Relaxed structures: Fm-3m NbN(100) on Pmc21 AlGaN2(010) [wurtzite (10-10)]

5 cells of NbN(100) on 3 of AlGaN2(010), with [011] along [100]; the film is strained by +0.9% and −2.0% in the plane and +0.5% along its normal. The learned potential PET-MAD placed the film on the substrate, for up to three pairs of terminations. DFT then relaxed up to 6 Å on each side of the interface, with the rest of the substrate held and the rest of the film rigid, and the same atoms of each slab alone.

The interface (24 Al, 24 Ga, 78 N and 30 Nb atoms), relaxed in r2SCAN+rVV10:
156
Lattice="3.1415 0 0 0 15.2632 0 0 0 48" pbc="T T F"
N 0 1.965 7.293
N 0 7.053 7.293
N 0 12.14 7.293
Ga 3.141 0.17 7.506
Ga 3.141 5.258 7.506
Ga 3.141 10.345 7.506
Al 1.572 2.531 8.055
Al 1.572 7.619 8.055
Al 1.572 12.707 8.055
N 1.571 4.422 8.162
N 1.571 9.51 8.162
N 1.571 14.598 8.162
N 1.57 1.895 9.897
N 1.57 6.983 9.897
N 1.57 12.07 9.897
Al 1.571 0.012 9.981
Al 1.571 5.1 9.981
Al 1.571 10.187 9.981
Ga 3.141 2.53 10.825
N 3.141 4.499 10.806
Ga 3.141 7.618 10.825
N 3.141 9.587 10.806
Ga 3.141 12.706 10.825
N 3.141 14.674 10.806
Ga 0 0.002 12.664
N 0 1.963 12.694
Ga 0 5.09 12.664
N 0 7.051 12.694
Ga 0 10.178 12.664
N 0 12.139 12.694
Al 1.571 2.544 13.566
N 1.571 4.433 13.603
Al 1.571 7.632 13.566
N 1.571 9.52 13.603
Al 1.571 12.72 13.566
N 1.571 14.608 13.603
N 1.571 1.889 15.331
N 1.571 6.976 15.331
N 1.571 12.064 15.331
Al 1.571 0 15.368
Al 1.571 5.088 15.368
Al 1.571 10.176 15.368
N 0 4.507 16.24
N 0 9.595 16.24
N 0 14.683 16.24
Ga 0 2.546 16.269
Ga 0 7.634 16.269
Ga 0 12.722 16.269
Ga 0 0.002 18.099
N 0 1.963 18.128
Ga 0 5.09 18.099
N 0 7.051 18.128
Ga 0 10.178 18.099
N 0 12.139 18.128
Al 1.571 2.544 19.001
N 1.571 4.433 19.038
Al 1.571 7.632 19.001
N 1.571 9.52 19.038
Al 1.571 12.72 19.001
N 1.571 14.608 19.038
Al 1.571 0 20.803
N 1.571 1.889 20.766
Al 1.571 5.088 20.803
N 1.571 6.976 20.766
Al 1.571 10.176 20.803
N 1.571 12.064 20.766
Ga 0 2.546 21.704
N 0 4.507 21.675
Ga 0 7.634 21.704
N 0 9.595 21.675
Ga 0 12.722 21.704
N 0 14.683 21.675
N 3.14 1.949 23.523
Ga 0.003 10.171 23.538
N 0.003 12.13 23.548
Ga 3.141 15.252 23.541
Ga 0 5.099 23.56
N 0.003 7.055 23.559
Al 1.57 2.556 24.335
Al 1.574 12.722 24.421
N 1.571 4.426 24.507
Al 1.574 7.611 24.453
N 1.574 9.518 24.504
N 1.57 14.603 24.487
N 1.568 1.847 26.051
N 1.579 6.88 26.178
Al 1.576 10.247 26.236
N 1.579 12.123 26.179
Al 1.567 15.254 26.275
Al 1.571 4.971 26.372
Ga 3.139 2.449 26.872
N 0.005 9.628 27.148
N 3.141 4.296 27.231
Ga 0.01 7.381 27.223
Ga 0.01 12.77 27.218
N 3.137 14.921 27.247
N 1.551 2.025 29.101
Nb 0.005 9.672 29.091
Nb 3.128 0.456 29.301
Nb 3.14 3.633 29.457
N 1.576 5.188 29.644
N 1.573 11.06 29.653
N 1.567 14.207 29.656
Nb 0.012 6.766 29.809
N 1.578 8.333 29.753
Nb 3.136 12.61 29.814
Nb 1.595 2.098 31.417
N 3.127 0.533 31.623
N 3.12 3.622 31.749
Nb 1.48 5.191 31.748
Nb 1.498 14.213 31.735
Nb 1.482 11.267 31.821
Nb 1.466 8.136 31.853
N 3.04 6.632 32.045
N 3.093 9.697 31.984
N 3.06 12.766 32.046
N 1.575 2.059 33.765
N 1.593 14.368 34.019
N 1.583 5.052 34.052
N 1.595 8.179 34.086
N 1.6 11.263 34.068
Nb 0.03 0.623 34.22
Nb 0.024 3.506 34.197
Nb 0.063 6.606 34.224
Nb 0.051 9.725 34.222
Nb 0.069 12.836 34.227
N 2.849 0.54 36.313
Nb 1.278 2.066 36.313
N 2.849 3.592 36.313
Nb 1.278 5.119 36.313
N 2.849 6.645 36.313
Nb 1.278 8.171 36.313
N 2.849 9.698 36.313
Nb 1.278 11.224 36.313
N 2.849 12.751 36.313
Nb 1.278 14.277 36.313
N 1.279 2.066 38.48
N 1.279 5.118 38.48
N 1.279 8.171 38.48
N 1.279 11.224 38.48
N 1.279 14.276 38.48
Nb 2.85 0.539 38.676
Nb 2.85 3.592 38.676
Nb 2.85 6.644 38.676
Nb 2.85 9.697 38.676
Nb 2.85 12.75 38.676
Nb 1.283 2.065 40.601
Nb 1.283 5.117 40.601
Nb 1.283 8.17 40.601
Nb 1.283 11.223 40.601
Nb 1.283 14.275 40.601
N 2.856 0.54 40.878
N 2.856 3.592 40.878
N 2.856 6.645 40.878
N 2.856 9.697 40.878
N 2.856 12.75 40.878

The strained slab of Fm-3m NbN(100) alone (30 N and 30 Nb atoms), relaxed in r2SCAN+rVV10:
60
Lattice="3.1415 0 0 0 15.2632 0 0 0 25.6" pbc="T T F"
N 0.949 2.058 7.058
N 0.947 5.11 7.058
N 0.947 8.164 7.058
N 0.949 11.216 7.058
N 0.95 14.268 7.056
Nb 2.513 0.531 7.415
Nb 2.511 3.584 7.417
Nb 2.509 6.638 7.417
Nb 2.511 9.69 7.417
Nb 2.513 12.743 7.416
Nb 1.036 2.055 9.37
Nb 1.038 5.113 9.37
Nb 1.037 8.161 9.37
Nb 1.036 11.215 9.37
Nb 1.034 14.27 9.369
N 2.605 0.531 9.542
N 2.606 3.584 9.543
N 2.607 6.637 9.544
N 2.606 9.688 9.543
N 2.604 12.742 9.542
N 0.933 2.058 11.598
N 0.933 5.11 11.598
N 0.933 8.163 11.598
N 0.933 11.216 11.598
N 0.933 14.268 11.597
Nb 2.474 0.532 11.843
Nb 2.474 3.584 11.843
Nb 2.474 6.636 11.843
Nb 2.474 9.691 11.843
Nb 2.474 12.741 11.844
N 2.881 0.53 13.908
Nb 1.31 2.057 13.908
N 2.881 3.583 13.908
Nb 1.31 5.109 13.908
N 2.881 6.636 13.908
Nb 1.31 8.162 13.908
N 2.881 9.688 13.908
Nb 1.31 11.215 13.908
N 2.881 12.741 13.908
Nb 1.31 14.267 13.908
N 1.311 2.056 16.075
N 1.311 5.109 16.075
N 1.311 8.161 16.075
N 1.311 11.214 16.075
N 1.311 14.267 16.075
Nb 2.882 0.529 16.271
Nb 2.882 3.582 16.271
Nb 2.882 6.635 16.271
Nb 2.882 9.687 16.271
Nb 2.882 12.74 16.271
Nb 1.315 2.055 18.196
Nb 1.315 5.108 18.196
Nb 1.315 8.16 18.196
Nb 1.315 11.213 18.196
Nb 1.315 14.266 18.196
N 2.888 0.53 18.473
N 2.888 3.583 18.473
N 2.888 6.635 18.473
N 2.888 9.688 18.473
N 2.888 12.741 18.473
